Relaxed structures: Fm-3m MgO(100) on P42/nmc HfO2(001)

8 cells of MgO(100) on 5 of HfO2(001), with [010] along [120]; the film is strained by −4.8% and −4.8% in the plane and +3.0% along its normal. The learned potential PET-MAD placed the film on the substrate, for up to three pairs of terminations. DFT then relaxed up to 6 Å on each side of the interface, with the rest of the substrate held and the rest of the film rigid, and the same atoms of each slab alone.

The interface (35 Hf, 72 Mg and 142 O atoms), relaxed in r2SCAN+rVV10:
249
Lattice="3.5642 7.1284 0 -7.1284 3.5642 0 0 0 50.4" pbc="T T F"
O -5.373 3.572 6.571
O -1.809 3.572 6.571
O 1.755 3.572 6.571
O -1.809 7.136 6.571
O 1.755 7.136 6.571
Hf -1.805 1.789 7.515
Hf -5.369 5.354 7.515
Hf -1.805 5.354 7.515
Hf 1.76 5.354 7.515
Hf -1.805 8.918 7.515
O -0.022 1.791 8.449
O -3.586 5.355 8.449
O -0.022 5.355 8.449
O -3.586 8.92 8.449
O -0.022 8.92 8.449
O -5.367 3.571 9.18
O -1.803 3.571 9.18
O 1.761 3.571 9.18
O -1.803 7.135 9.18
O 1.761 7.135 9.18
Hf -3.588 3.565 10.153
Hf -0.024 3.565 10.153
Hf -3.588 7.129 10.153
Hf -0.024 7.129 10.153
Hf 3.541 7.129 10.153
O -0.004 1.783 11.152
O -3.569 5.347 11.152
O -0.004 5.347 11.152
O -3.569 8.911 11.152
O -0.004 8.911 11.152
O -5.345 3.564 11.75
O -1.78 3.564 11.75
O -5.345 7.129 11.75
O -1.78 7.129 11.75
O 1.784 7.129 11.75
Hf -1.782 1.782 12.763
Hf -5.346 5.346 12.763
Hf -1.782 5.346 12.763
Hf 1.782 5.346 12.763
Hf -1.782 8.911 12.763
O -3.564 1.782 13.802
O 0 1.782 13.802
O -3.564 5.346 13.802
O 0 5.346 13.802
O -3.564 8.911 13.802
O -5.346 3.564 14.301
O -1.782 3.564 14.301
O 1.782 3.564 14.301
O -1.782 7.128 14.301
O 1.782 7.128 14.301
Hf 0 0 15.339
Hf -3.564 3.564 15.339
Hf 0 3.564 15.339
Hf -3.564 7.128 15.339
Hf 0 7.128 15.339
O -3.564 1.782 16.378
O 0 1.782 16.378
O -3.564 5.346 16.378
O 0 5.346 16.378
O -3.564 8.911 16.378
O -5.346 3.564 16.877
O -1.782 3.564 16.877
O 1.782 3.564 16.877
O -1.782 7.128 16.877
O 1.782 7.128 16.877
Hf -1.782 1.782 17.916
Hf -5.346 5.346 17.916
Hf -1.782 5.346 17.916
Hf 1.782 5.346 17.916
Hf -1.782 8.911 17.916
O 0.004 1.832 18.924
O -3.567 5.346 18.929
O 0.001 5.367 18.928
O -3.559 8.919 18.928
O -0.005 8.897 18.919
O 1.801 7.147 19.446
O -1.791 3.566 19.494
O 1.768 3.58 19.524
O -5.36 3.547 19.578
O -1.81 7.147 19.593
Hf -3.54 3.548 20.513
Hf -0.011 3.548 20.529
Hf 0.047 7.171 20.467
Hf -3.598 10.598 20.537
Hf -3.597 7.122 20.557
O -0.041 1.72 21.482
O -3.567 1.787 21.46
O -3.709 5.321 21.507
O -0.213 5.403 21.476
O -3.89 8.866 21.466
O 1.65 7.122 22.061
O 1.551 3.529 22.224
O -1.869 3.568 22.163
O -5.523 3.402 22.456
O -2.098 7.24 22.512
Hf -1.873 1.748 23.035
Hf 1.533 5.363 23.047
Hf -5.531 5.281 23.137
Hf -1.95 5.353 23.134
Hf -1.963 8.899 23.663
O -0.173 1.804 24.11
O -3.735 5.236 24.073
O -0.178 5.31 24.106
O 0.073 8.616 24.107
O -3.98 9.186 24.129
O -1.936 8.934 25.737
Mg -0.08 8.06 26.178
Mg -3.78 9.812 26.188
O 1.635 7.155 26.493
Mg -0.99 1.81 26.57
O -2.82 2.702 26.646
O -6.346 4.41 26.631
Mg 0.701 5.372 26.595
O -1.071 6.339 26.639
Mg -4.56 3.619 26.678
O -0.144 3.591 26.71
Mg -2.854 7.137 26.708
O -4.599 8.044 26.669
Mg -1.926 4.495 26.765
O -3.707 5.379 26.81
Mg -5.491 6.255 26.774
Mg 1.637 7.157 28.727
O -1.032 1.795 28.804
Mg -2.816 2.671 28.795
O -4.61 3.554 28.803
Mg -0.146 3.59 28.839
Mg -6.396 4.448 28.8
O 0.741 5.388 28.806
Mg -1.022 6.299 28.806
O -2.807 7.194 28.814
Mg -4.603 8.076 28.806
O -1.924 4.488 28.855
Mg -3.709 5.373 28.873
O -5.495 6.258 28.859
O -0.163 8.062 28.866
O -3.692 9.815 28.864
Mg -1.926 8.94 29.033
Mg -1.037 1.803 30.987
O -2.819 2.704 31.008
Mg -4.595 3.597 31.038
O -0.145 3.592 30.999
O -6.377 4.479 31.009
Mg -1.921 4.481 31.001
O -3.709 5.374 30.999
Mg 0.746 5.381 30.99
Mg -5.499 6.266 31.001
O -1.042 6.268 31.009
Mg -2.823 7.151 31.038
O 1.637 7.156 31.016
O -4.6 8.044 31.008
Mg -0.126 8.04 31.014
Mg -3.728 9.837 31.015
O -1.927 8.939 31.05
O -1.036 1.81 33.18
Mg -2.818 2.701 33.18
O -4.601 3.592 33.18
Mg -0.145 3.592 33.18
Mg -6.383 4.483 33.18
O -1.927 4.483 33.18
Mg -3.709 5.374 33.18
O 0.746 5.374 33.18
O -5.492 6.265 33.18
Mg -1.036 6.265 33.18
O -2.818 7.156 33.18
Mg 1.637 7.156 33.18
Mg -4.601 8.047 33.18
O -0.145 8.047 33.18
Mg -1.927 8.938 33.18
O -3.709 9.829 33.18
Mg -1.036 1.81 35.335
O -2.818 2.701 35.335
Mg -4.601 3.592 35.335
O -0.145 3.592 35.335
O -6.383 4.483 35.335
Mg -1.927 4.483 35.335
O -3.709 5.374 35.335
Mg 0.746 5.374 35.335
Mg -5.492 6.265 35.335
O -1.036 6.265 35.335
Mg -2.818 7.156 35.335
O 1.637 7.156 35.335
O -4.601 8.047 35.335
Mg -0.145 8.047 35.335
O -1.927 8.938 35.335
Mg -3.709 9.829 35.335
O -1.036 1.81 37.491
Mg -2.818 2.701 37.491
O -4.601 3.592 37.491
Mg -0.145 3.592 37.491
Mg -6.383 4.483 37.491
O -1.927 4.483 37.491
Mg -3.709 5.374 37.491
O 0.746 5.374 37.491
O -5.492 6.265 37.491
Mg -1.036 6.265 37.491
O -2.818 7.156 37.491
Mg 1.637 7.156 37.491
Mg -4.601 8.047 37.491
O -0.145 8.047 37.491
Mg -1.927 8.938 37.491
O -3.709 9.829 37.491
O -2.82 2.7 39.629
O -0.147 3.592 39.629
O -6.384 4.483 39.629
O -3.711 5.374 39.629
O -1.038 6.265 39.629
O 1.635 7.156 39.629
O -4.602 8.047 39.629
O -1.929 8.938 39.629
Mg -1.038 1.809 39.651
Mg -4.602 3.591 39.651
Mg -1.929 4.482 39.651
Mg 0.744 5.373 39.651
Mg -5.493 6.264 39.651
Mg -2.82 7.155 39.651
Mg -0.147 8.047 39.651
Mg -3.711 9.829 39.651
O -1.039 1.809 41.781
Mg -2.821 2.7 41.801
O -4.604 3.591 41.781
Mg -0.148 3.591 41.801
Mg -6.386 4.482 41.801
O -1.93 4.482 41.781
Mg -3.712 5.373 41.801
O 0.743 5.373 41.781
O -5.495 6.264 41.781
Mg -1.039 6.264 41.801
O -2.821 7.155 41.781
Mg 1.634 7.155 41.801
Mg -4.603 8.046 41.801
O -0.148 8.046 41.781
Mg -1.93 8.937 41.801
O -3.712 9.829 41.781
Mg -1.04 1.809 43.952
O -2.822 2.7 43.958
Mg -4.604 3.591 43.952
O -0.149 3.591 43.958
O -6.386 4.482 43.958
Mg -1.931 4.482 43.952
O -3.713 5.373 43.958
Mg 0.742 5.373 43.952
Mg -5.495 6.264 43.952
O -1.04 6.264 43.958
Mg -2.822 7.155 43.952
O 1.633 7.155 43.958
O -4.604 8.046 43.958
Mg -0.149 8.046 43.952
O -1.931 8.938 43.958
Mg -3.713 9.829 43.952

The strained slab of Fm-3m MgO(100) alone (72 Mg and 72 O atoms), relaxed in r2SCAN+rVV10:
144
Lattice="3.5642 7.1284 0 -7.1284 3.5642 0 0 0 30.72" pbc="T T F"
Mg -1.038 1.791 6.715
O -2.82 2.682 6.68
Mg -4.602 3.573 6.715
O -0.147 3.573 6.68
O -6.384 4.464 6.68
Mg -1.929 4.464 6.715
O -3.711 5.355 6.68
Mg 0.744 5.355 6.715
Mg -5.493 6.246 6.715
O -1.038 6.246 6.681
Mg -2.82 7.137 6.715
O 1.635 7.137 6.68
O -4.602 8.028 6.68
Mg -0.147 8.028 6.715
O -1.929 8.919 6.68
Mg -3.711 9.81 6.715
O -1.038 1.791 8.872
Mg -2.82 2.682 8.866
O -4.602 3.573 8.872
Mg -0.147 3.573 8.866
Mg -6.384 4.464 8.866
O -1.929 4.464 8.872
Mg -3.711 5.355 8.866
O 0.745 5.355 8.872
O -5.493 6.246 8.872
Mg -1.038 6.246 8.866
O -2.82 7.137 8.872
Mg 1.636 7.137 8.866
Mg -4.602 8.028 8.866
O -0.147 8.028 8.872
Mg -1.929 8.919 8.866
O -3.711 9.81 8.872
Mg -1.037 1.791 11.037
O -2.82 2.682 11.038
Mg -4.602 3.573 11.037
O -0.146 3.573 11.038
O -6.384 4.464 11.038
Mg -1.928 4.464 11.037
O -3.711 5.355 11.038
Mg 0.745 5.355 11.037
Mg -5.493 6.246 11.037
O -1.037 6.246 11.038
Mg -2.82 7.137 11.037
O 1.636 7.137 11.038
O -4.602 8.028 11.038
Mg -0.146 8.028 11.037
O -1.928 8.919 11.038
Mg -3.711 9.81 11.037
O -1.037 1.791 13.204
Mg -2.819 2.682 13.204
O -4.601 3.573 13.204
Mg -0.146 3.573 13.204
Mg -6.384 4.464 13.204
O -1.928 4.464 13.204
Mg -3.71 5.355 13.204
O 0.745 5.355 13.204
O -5.492 6.246 13.204
Mg -1.037 6.246 13.204
O -2.819 7.137 13.204
Mg 1.636 7.137 13.204
Mg -4.601 8.028 13.204
O -0.146 8.028 13.204
Mg -1.928 8.919 13.204
O -3.71 9.81 13.204
Mg -1.037 1.791 15.36
O -2.819 2.682 15.36
Mg -4.601 3.573 15.36
O -0.146 3.573 15.36
O -6.384 4.464 15.36
Mg -1.928 4.464 15.36
O -3.71 5.355 15.36
Mg 0.745 5.355 15.36
Mg -5.492 6.246 15.36
O -1.037 6.246 15.36
Mg -2.819 7.137 15.36
O 1.636 7.137 15.36
O -4.601 8.028 15.36
Mg -0.146 8.028 15.36
O -1.928 8.919 15.36
Mg -3.71 9.81 15.36
O -1.037 1.791 17.515
Mg -2.819 2.682 17.515
O -4.601 3.573 17.515
Mg -0.146 3.573 17.515
Mg -6.384 4.464 17.515
O -1.928 4.464 17.515
Mg -3.71 5.355 17.515
O 0.745 5.355 17.515
O -5.492 6.246 17.515
Mg -1.037 6.246 17.515
O -2.819 7.137 17.515
Mg 1.636 7.137 17.515
Mg -4.601 8.028 17.515
O -0.146 8.028 17.515
Mg -1.928 8.919 17.515
O -3.71 9.81 17.515
Mg -1.039 1.791 19.675
O -2.821 2.682 19.653
Mg -4.603 3.573 19.675
O -0.148 3.573 19.653
O -6.385 4.464 19.653
Mg -1.93 4.464 19.675
O -3.712 5.355 19.653
Mg 0.743 5.355 19.675
Mg -5.494 6.246 19.675
O -1.039 6.246 19.653
Mg -2.821 7.137 19.675
O 1.634 7.137 19.653
O -4.603 8.028 19.653
Mg -0.148 8.028 19.675
O -1.93 8.919 19.653
Mg -3.712 9.81 19.675
O -1.04 1.79 21.805
Mg -2.822 2.681 21.825
O -4.604 3.573 21.805
Mg -0.149 3.572 21.825
Mg -6.386 4.463 21.825
O -1.931 4.464 21.805
Mg -3.713 5.354 21.825
O 0.742 5.355 21.805
O -5.495 6.246 21.805
Mg -1.04 6.246 21.825
O -2.822 7.137 21.805
Mg 1.633 7.137 21.825
Mg -4.604 8.028 21.825
O -0.149 8.028 21.805
Mg -1.931 8.919 21.825
O -3.713 9.81 21.805
Mg -1.041 1.79 23.976
O -2.823 2.682 23.983
Mg -4.605 3.572 23.976
O -0.15 3.573 23.983
O -6.387 4.464 23.983
Mg -1.932 4.464 23.976
O -3.714 5.355 23.983
Mg 0.741 5.355 23.976
Mg -5.496 6.246 23.976
O -1.041 6.246 23.983
Mg -2.823 7.137 23.976
O 1.632 7.137 23.983
O -4.605 8.028 23.983
Mg -0.15 8.028 23.976
O -1.932 8.919 23.983
Mg -3.714 9.81 23.976
